Relaxed crystal structures

YScSe3 (Fddd), relaxed in r2SCAN+rVV10:
{"group": "Fddd", "origin": 2, "cell": {"a": 7.789, "b": 11.05, "c": 24.148}, "sites": [["Y", "16g", 0.125, 0.125, 0.0413], ["Sc", "16g", 0.125, 0.125, 0.8743], ["Se", "16e", 0.8714, 0.125, 0.125], ["Se", "32h", 0.6212, 0.3702, 0.0472]]}

LaYSe3 (Fddd), relaxed in r2SCAN+rVV10:
{"group": "Fddd", "origin": 2, "cell": {"a": 8.225, "b": 11.702, "c": 25.894}, "sites": [["La", "16g", 0.125, 0.125, 0.0401], ["Y", "16g", 0.125, 0.125, 0.873], ["Se", "16e", 0.88, 0.125, 0.125], ["Se", "32h", 0.6181, 0.3718, 0.0484]]}

LuAcSe3 (Pnma), relaxed in r2SCAN+rVV10:
{"group": "Pnma", "cell": {"a": 7.78, "b": 10.39, "c": 7.046}, "sites": [["Ac", "4c", 0.096, 0.25, 0.9644], ["Lu", "4b", 0, 0, 0.5], ["Se", "4c", 0.4677, 0.25, 0.1215], ["Se", "8d", 0.312, 0.0589, 0.6772]]}

YScSe3 (R3c), relaxed in r2SCAN:
{"group": "R3c", "cell": {"a": 6.974, "c": 18.81}, "sites": [["Y", "6a", 0, 0, 0.294], ["Sc", "6a", 0, 0, -0.0111], ["Se", "18b", 0.0401, 0.3468, 0.0634]]}

ScAlSe3 (C2/m), relaxed in r2SCAN:
{"group": "C2/m", "cell": {"a": 16.878, "b": 3.906, "c": 7.591, "beta": 102.27}, "sites": [["Al", "4i", 0.0869, 0, 0.7966], ["Sc", "4i", 0.3411, 0, 0.6848], ["Se", "4i", 0.1711, 0, 0.0888], ["Se", "4i", 0.496, 0, 0.2525], ["Se", "4i", 0.8277, 0, 0.424]]}

YAcSe3 (Cmcm), relaxed in r2SCAN+rVV10:
{"group": "Cmcm", "cell": {"a": 4.187, "b": 13.41, "c": 10.211}, "sites": [["Ac", "4c", 0, 0.7467, 0.25], ["Y", "4a", 0, 0, 0], ["Se", "4c", 0, 0.0798, 0.25], ["Se", "8f", 0, 0.359, 0.0598]]}

GaAlSe3 (Cm), relaxed in r2SCAN:
{"group": "Im", "cell": {"a": 11.673, "b": 3.858, "c": 5.63, "beta": 89.96}, "sites": [["Al", "2a", 0.338, 0, 0], ["Ga", "2a", 0.6577, 0, 0.0002], ["Se", "2a", 0.497, 0, 0.2469], ["Se", "2a", 0.1619, 0, 0.2294], ["Se", "2a", 0.8348, 0, 0.2352]]}

ScAlSe3 (Pnma), relaxed in r2SCAN+rVV10:
{"group": "Pnma", "cell": {"a": 20.796, "b": 3.854, "c": 6.389}, "sites": [["Sc", "4c", 0.1692, 0.25, 0.4267], ["Al", "4c", 0.3805, 0.25, 0.5007], ["Se", "4c", 0.068, 0.25, 0.1527], ["Se", "4c", 0.2771, 0.25, 0.6748], ["Se", "4c", 0.3893, 0.25, 0.1348]]}
